Relaxed surfaces of Cr4Zn2S8SbMn3 (P31m)

Miller indices refer to the conventional cell with roughly a = 6.3 Å, c = 9.0 Å. A slab's termination, or an adsorbate's site, needn't be the most stable one. Unless it was free, the lattice is the bulk crystal's, which may come from another functional.

A (10-11) slab (24 Cr, 18 Mn, 48 S, 6 Sb and 12 Zn atoms), relaxed in r2SCAN with the first 42 atoms held:
108
Lattice="6.3138 0 0 0 21.0589 0 0 0 28.2884" pbc="T T F"
Cr 4.257 3.364 11.803
Zn 3.157 6.732 11.813
Mn 2.192 10.181 11.776
Cr 1.1 13.893 11.803
Zn 0 17.261 11.813
Mn 5.349 20.71 11.776
Sb 3.157 1.025 12.611
S 2.129 4.507 12.643
S 1.071 7.973 12.604
Sb 0 11.555 12.611
S 5.286 15.036 12.643
S 4.227 18.502 12.604
Cr 0.957 2.374 13.431
Zn 0 5.785 13.37
Mn 5.218 9.195 13.398
Cr 4.114 12.904 13.431
Zn 3.157 16.315 13.37
Mn 2.061 19.725 13.398
S 4.227 7.059 14.108
S 1.071 17.589 14.108
S 0 0.185 14.233
S 5.213 3.582 14.164
S 3.157 10.715 14.233
S 2.056 14.112 14.164
Mn 2.061 8.327 14.827
Mn 5.218 18.857 14.827
Cr 3.157 4.956 14.999
Cr 0 15.485 14.999
Cr 4.257 1.385 15.058
Cr 1.1 11.915 15.058
S 2.129 2.658 15.686
S 1.016 6.096 15.692
S 5.286 13.187 15.686
S 4.173 16.626 15.692
S 0 9.768 15.791
S 3.157 20.298 15.791
Mn 5.349 7.342 16.449
Mn 2.192 17.871 16.449
Cr 1.1 0.524 16.476
Zn 0 3.892 16.486
Cr 4.257 11.054 16.476
Zn 3.157 14.422 16.486
Sb 6.288 4.015 7.643
Sb 3.131 14.544 7.643
S 1.508 0.372 7.746
Zn 4.138 2.574 7.687
S 4.665 10.902 7.746
Zn 0.981 13.103 7.687
S 5.222 7.315 8.209
S 2.065 17.845 8.209
Mn 6.106 1.459 8.812
Zn 3.833 9.031 8.782
Mn 2.949 11.989 8.812
Zn 0.676 19.561 8.782
Cr 4.186 5.342 8.897
Cr 1.029 15.872 8.897
Mn 3.117 0.854 9.389
S 1.528 9.625 9.441
Mn 6.274 11.383 9.389
S 4.685 20.154 9.441
S 3.042 3.273 9.724
S 2 6.291 9.724
S 6.198 13.803 9.724
S 5.157 16.821 9.724
Cr 0.09 7.687 10.245
Cr 3.247 18.217 10.245
Cr 0.959 4.243 10.309
Cr 4.116 14.772 10.309
S 5.38 5.525 11.139
S 2.223 16.054 11.139
S 6.246 2.157 11.184
S 4.326 8.816 11.187
S 3.089 12.686 11.184
S 1.169 19.345 11.187
S 5.443 1.682 17.215
S 4.344 5.151 17.212
S 2.286 12.211 17.215
S 1.187 15.681 17.212
Sb 3.09 8.608 17.398
Sb 6.246 19.137 17.398
Mn 2.152 5.947 17.875
Mn 5.309 16.477 17.875
Cr 1.055 10.22 18.089
Cr 4.212 20.75 18.089
S 2.14 0.76 18.695
S 5.297 11.29 18.695
S 6.132 7.978 18.901
S 2.975 18.508 18.901
S 0.777 4.376 19.274
S 3.934 14.905 19.274
Mn 4.858 5.832 19.54
Mn 1.701 16.361 19.54
Cr 5.518 2.312 19.563
Zn 2.461 2.781 19.561
Cr 2.361 12.841 19.563
Zn 5.618 13.31 19.561
Cr 4.342 9.413 19.8
Cr 1.185 19.943 19.8
Cr 1.927 8.088 19.894
Cr 5.084 18.618 19.894
S 2.2 10.484 20.276
S 5.356 21.013 20.276
Mn 2.396 5.443 20.739
Mn 5.553 15.973 20.739
S 4.012 3.693 20.898
S 0.855 14.222 20.898
S 3.739 7.361 21.215
S 0.582 17.891 21.215

A (10-11) slab (24 Cr, 18 Mn, 48 S, 6 Sb and 12 Zn atoms), relaxed in r2SCAN with the first 48 atoms held:
108
Lattice="6.3138 0 0 0 21.0589 0 0 0 29.1578" pbc="T T F"
Mn 2.061 0.637 11.813
Mn 5.218 11.167 11.813
Cr 1.1 4.225 12.045
Cr 0 7.795 11.985
Cr 4.257 14.754 12.045
Cr 3.157 18.325 11.985
S 5.286 5.497 12.672
S 4.173 8.936 12.678
S 2.129 16.026 12.672
S 1.016 19.465 12.678
S 0 2.078 12.777
S 3.157 12.608 12.777
Mn 2.192 10.181 13.435
Mn 5.349 20.71 13.435
Cr 4.257 3.364 13.462
Zn 3.157 6.732 13.472
Cr 1.1 13.893 13.462
Zn 0 17.261 13.472
Sb 3.157 1.025 14.27
S 2.129 4.507 14.302
S 1.071 7.973 14.263
Sb 0 11.555 14.27
S 5.286 15.036 14.302
S 4.227 18.502 14.263
Zn 0 5.785 15.029
Zn 3.157 16.315 15.029
Cr 0.957 2.374 15.09
Mn 5.218 9.195 15.057
Cr 4.114 12.904 15.09
Mn 2.061 19.725 15.057
S 5.213 3.582 15.823
S 4.227 7.059 15.767
S 2.056 14.112 15.823
S 1.071 17.589 15.767
S 0 0.185 15.892
S 3.157 10.715 15.892
Mn 2.061 8.327 16.486
Mn 5.218 18.857 16.486
Cr 4.257 1.385 16.717
Cr 3.157 4.956 16.658
Cr 1.1 11.915 16.717
Cr 0 15.485 16.658
S 2.129 2.658 17.345
S 5.286 13.187 17.345
S 1.016 6.096 17.351
S 0 9.768 17.45
S 4.173 16.626 17.351
S 3.157 20.298 17.45
Mn 4.723 3.386 7.55
Mn 1.566 13.916 7.55
S 4.076 1.174 7.979
S 0.92 11.703 7.979
S 3.086 4.907 8.228
S 6.243 15.436 8.228
Zn 1.452 9.534 8.924
Zn 4.609 20.063 8.924
Mn 2.251 2.431 8.986
Cr 1.356 6.605 8.983
Mn 5.408 12.96 8.986
Cr 4.513 17.135 8.983
Zn 3.658 8.672 9.248
Zn 0.501 19.202 9.248
Sb 0.145 4.108 9.361
Sb 3.302 14.637 9.361
S 0.959 0.49 9.636
S 4.116 11.02 9.636
S 5.43 7.324 9.757
S 2.273 17.854 9.757
Mn 5.233 1.632 10.374
Cr 4.181 5.281 10.396
Mn 2.076 12.161 10.374
Cr 1.024 15.81 10.396
S 3.239 3.113 11.246
S 0.981 10.043 11.223
S 0.082 13.642 11.246
S 4.138 20.573 11.223
S 2.046 6.345 11.38
S 5.203 16.874 11.38
Cr 1.157 0.518 18.152
Cr 4.314 11.047 18.152
Mn 5.398 7.381 18.268
Mn 2.241 17.91 18.268
Zn 6.069 4.04 18.589
Zn 2.913 14.57 18.589
S 5.433 1.668 18.858
S 2.276 12.197 18.858
S 4.048 5.156 18.957
Sb 3.146 8.667 19.011
S 0.891 15.685 18.957
Sb 6.303 19.197 19.011
Zn 2.719 3.264 19.577
Zn 5.876 13.794 19.577
Mn 1.785 6.383 19.766
Mn 4.942 16.913 19.766
Cr 1.112 10.155 19.865
Cr 4.269 20.684 19.865
S 2.298 1.011 20.35
S 5.455 11.54 20.35
S 0.043 8.064 20.5
S 3.2 18.593 20.5
S 0.92 4.28 20.652
S 4.077 14.809 20.652
Cr 0.184 1.954 21.072
Cr 3.341 12.484 21.072
Cr 4.435 9.4 21.215
Cr 1.278 19.929 21.215
S 2.434 10.502 21.868
S 5.591 21.031 21.868

A (10-12) slab (24 Cr, 18 Mn, 48 S, 6 Sb and 12 Zn atoms), relaxed in r2SCAN with the first 36 atoms held:
108
Lattice="6.3138 0 0 0 28.324 0 0 0 23.753" pbc="T T F"
Mn 5.218 3.318 10.614
Mn 5.218 17.48 10.614
S 4.173 0.926 10.695
Zn 3.157 12.746 10.717
S 4.173 15.088 10.695
Zn 3.157 26.908 10.717
S 0 5.768 10.842
Cr 0.957 8.099 10.806
S 2.129 10.372 10.766
S 0 19.93 10.842
Cr 0.957 22.261 10.806
S 2.129 24.534 10.766
Mn 2.192 1.852 11.82
Mn 2.192 16.014 11.82
S 5.213 8.997 11.898
Zn 0 11.338 11.875
S 1.071 13.656 11.873
S 5.213 23.159 11.898
Zn 0 25.5 11.875
S 1.071 27.818 11.873
S 3.157 4.36 12
Cr 4.257 6.628 12.017
S 3.157 18.522 12
Cr 4.257 20.79 12.017
Mn 5.218 0.386 13.026
S 2.129 7.622 13.029
S 4.227 12.298 12.991
Mn 5.218 14.548 13.026
S 2.129 21.784 13.029
S 4.227 26.46 12.991
Sb 0 2.873 13.062
Cr 1.1 5.347 13.07
Cr 3.157 10.018 13.139
Sb 0 17.035 13.062
Cr 1.1 19.509 13.07
Cr 3.157 24.18 13.139
S 1.035 5.381 7.139
S 1.035 19.543 7.139
S 5.137 0.284 7.364
Mn 1.891 7.869 7.391
S 3.055 10.036 7.418
S 5.137 14.446 7.364
Mn 1.891 22.031 7.391
S 3.055 24.198 7.418
Cr 4.07 12.305 7.532
Cr 4.07 26.467 7.532
Zn 0.058 3.35 7.618
Zn 0.058 17.512 7.618
S 4.254 3.733 8.347
S 4.254 17.895 8.347
Zn 3.425 1.348 8.436
Zn 3.425 15.51 8.436
Mn 5.498 6.142 8.474
Cr 1.077 10.896 8.53
Mn 5.498 20.304 8.474
Cr 1.077 25.058 8.53
S 6.27 8.677 8.588
S 2.02 13.121 8.55
S 6.27 22.839 8.588
S 2.02 27.283 8.55
S 1.253 2.256 9.26
S 1.253 16.418 9.26
Mn 2.106 4.62 9.455
Sb 3.214 7.074 9.546
Cr 6.296 14.147 9.524
Mn 2.106 18.782 9.455
Sb 3.214 21.236 9.546
Cr 6.296 28.309 9.524
Cr 4.19 9.583 9.611
S 5.34 11.777 9.615
Cr 4.19 23.745 9.611
S 5.34 25.939 9.615
S 1.005 10.898 14.234
S 1.005 25.06 14.234
S 3.1 1.557 14.326
S 5.101 6.168 14.337
S 3.1 15.719 14.326
S 5.101 20.33 14.337
Cr 4.145 3.84 14.359
Mn 2.132 13.214 14.356
Cr 4.145 18.002 14.359
Mn 2.132 27.376 14.356
Zn 0.142 8.548 14.585
Zn 0.142 22.71 14.585
Zn 3.135 7.288 15.228
S 4.333 9.48 15.247
Zn 3.135 21.45 15.228
S 4.333 23.642 15.247
S 0.057 0.103 15.307
S 2.053 4.665 15.27
Mn 5.187 11.911 15.298
S 0.057 14.265 15.307
S 2.053 18.827 15.27
Mn 5.187 26.073 15.298
Cr 1.06 2.414 15.464
Cr 1.06 16.576 15.464
Cr 4.377 1.01 16.333
Mn 2.291 10.296 16.282
Cr 4.377 15.172 16.333
Mn 2.291 24.458 16.282
S 5.356 3.331 16.439
Cr 0.129 5.618 16.371
S 5.356 17.493 16.439
Cr 0.129 19.78 16.371
S 1.32 7.943 16.55
S 1.32 22.105 16.55
Sb 3.181 12.805 16.996
Sb 3.181 26.967 16.996

A (10-10) slab (16 Cr, 12 Mn, 32 S, 4 Sb and 8 Zn atoms), relaxed in r2SCAN with the first 24 atoms held:
72
Lattice="6.3138 0 0 0 17.9968 0 0 0 23.5576" pbc="T T F"
S 2.129 7.514 10.825
S 2.129 16.513 10.825
S 4.227 1.458 10.899
Mn 2.061 2.915 10.943
S 0 4.647 10.867
Cr 4.257 6.101 10.95
Zn 0 8.985 10.867
S 4.227 10.456 10.899
Mn 2.061 11.913 10.943
S 0 13.645 10.867
Cr 4.257 15.099 10.95
Zn 0 17.983 10.867
Mn 5.218 2.915 12.615
Cr 1.1 6.101 12.608
Mn 5.218 11.913 12.615
Cr 1.1 15.099 12.608
S 1.071 1.458 12.659
S 3.157 4.647 12.69
S 5.286 7.514 12.732
Zn 3.157 8.985 12.69
S 1.071 10.456 12.659
S 3.157 13.645 12.69
S 5.286 16.513 12.732
Zn 3.157 17.983 12.69
Zn 0.102 7.529 6.176
Zn 0.102 16.528 6.176
S 3.86 1.398 7.18
S 3.86 10.396 7.18
Cr 4.46 6.166 7.272
Cr 4.46 15.164 7.272
Mn 1.946 2.799 7.417
S 0.082 4.454 7.403
S 2.316 7.352 7.417
Mn 1.946 11.797 7.417
S 0.082 13.452 7.403
S 2.316 16.35 7.417
Mn 5.243 2.636 8.69
Mn 5.243 11.635 8.69
Sb 3.245 4.528 9.016
Cr 1.017 6.044 9.023
Cr 3.129 8.987 8.955
Sb 3.245 13.526 9.016
Cr 1.017 15.042 9.023
Cr 3.129 17.985 8.955
S 1.076 1.361 9.173
S 1.076 10.359 9.173
S 5.179 7.539 9.272
S 5.179 16.538 9.272
S 2.022 7.539 14.286
S 2.022 16.538 14.286
S 4.233 1.361 14.385
S 4.233 10.359 14.385
Sb 0.088 4.528 14.541
Cr 4.174 6.044 14.534
Sb 0.088 13.526 14.541
Cr 4.174 15.042 14.534
Cr 6.285 8.987 14.603
Cr 6.285 17.985 14.603
Mn 2.086 2.636 14.867
Mn 2.086 11.635 14.867
Mn 5.103 2.799 16.14
S 5.473 7.352 16.14
Mn 5.103 11.797 16.14
S 5.473 16.35 16.14
S 3.239 4.454 16.154
S 3.239 13.452 16.154
Cr 1.304 6.166 16.285
Cr 1.304 15.164 16.285
S 0.703 1.398 16.378
S 0.703 10.396 16.378
Zn 3.258 7.529 17.381
Zn 3.258 16.528 17.381

A (20-21) slab (16 Cr, 12 Mn, 32 S, 4 Sb and 8 Zn atoms, net moment 0.6 μB), relaxed in r2SCAN with the first 30 atoms held:
72
Lattice="6.3138 0 0 3.1569 18.8091 0 0 0 24.3327" pbc="T T F"
Cr 7.414 15.001 10.138
Mn 5.218 2.237 10.235
Cr 6.314 8.728 10.223
S 4.173 10.005 10.611
S 3.157 3.916 10.666
S 5.286 16.317 10.668
Mn 2.192 11.399 11.035
Zn 3.157 17.736 11.055
Cr 1.1 5.284 11.168
S 4.227 0.344 11.453
S 5.286 6.672 11.459
Sb 6.314 12.937 11.502
Mn 2.061 1.751 11.834
Zn 3.157 8.067 11.927
Cr 4.114 14.447 11.961
S 6.314 3.387 12.41
S 7.384 9.466 12.385
S 8.37 15.799 12.372
Cr 4.257 4.802 12.754
Cr 6.314 17.337 12.839
Mn 5.218 10.847 12.851
S 4.173 18.614 13.227
S 2.129 6.118 13.284
S 3.157 12.526 13.282
Mn 5.349 1.199 13.651
Zn 6.314 7.537 13.671
Cr 7.414 13.894 13.784
Sb 3.157 2.737 14.118
S 4.227 8.954 14.069
S 5.286 15.282 14.075
S 3.968 11.495 7.013
S 4.89 17.395 7.115
S 2.985 5.114 7.37
Cr 1.145 6.485 7.848
Mn 8.305 12.498 7.895
Cr 0.062 0.053 7.952
S 4.352 1.426 7.954
S 6.437 14.193 8.085
S 5.331 7.689 8.224
Zn 4.198 9.647 8.2
Zn 6.649 18.17 8.216
Mn 2.422 3.016 8.439
Cr 4.321 15.557 8.496
Sb 6.277 4.314 8.77
Mn 5.307 12.223 8.948
S 7.258 10.635 8.964
S 8.544 16.857 8.965
Cr 4.117 5.884 9.314
S 1.136 1.157 9.714
S 3.189 13.698 9.796
S 2.005 7.178 9.993
Cr 1.021 4.343 14.649
S 5.156 5.737 14.775
Mn 2.171 10.372 14.757
Zn 3.32 16.638 14.949
S 6.325 11.981 14.956
S 7.553 18.04 15.004
Mn 2.277 0.388 15.266
Cr 3.081 7.114 15.423
Cr 4.264 13.285 15.398
S 6.193 2.403 15.82
S 7.336 8.495 15.791
S 8.667 14.652 15.811
Mn 5.349 9.883 16.1
Cr 4.299 3.931 16.309
S 2.254 5.182 16.591
Mn 5.775 0.261 16.658
Cr 7.36 12.992 16.9
Zn 5.527 15.144 16.879
S 4.451 17.624 16.855
Sb 3.326 11.393 17.191
Zn 6.295 4.981 17.694
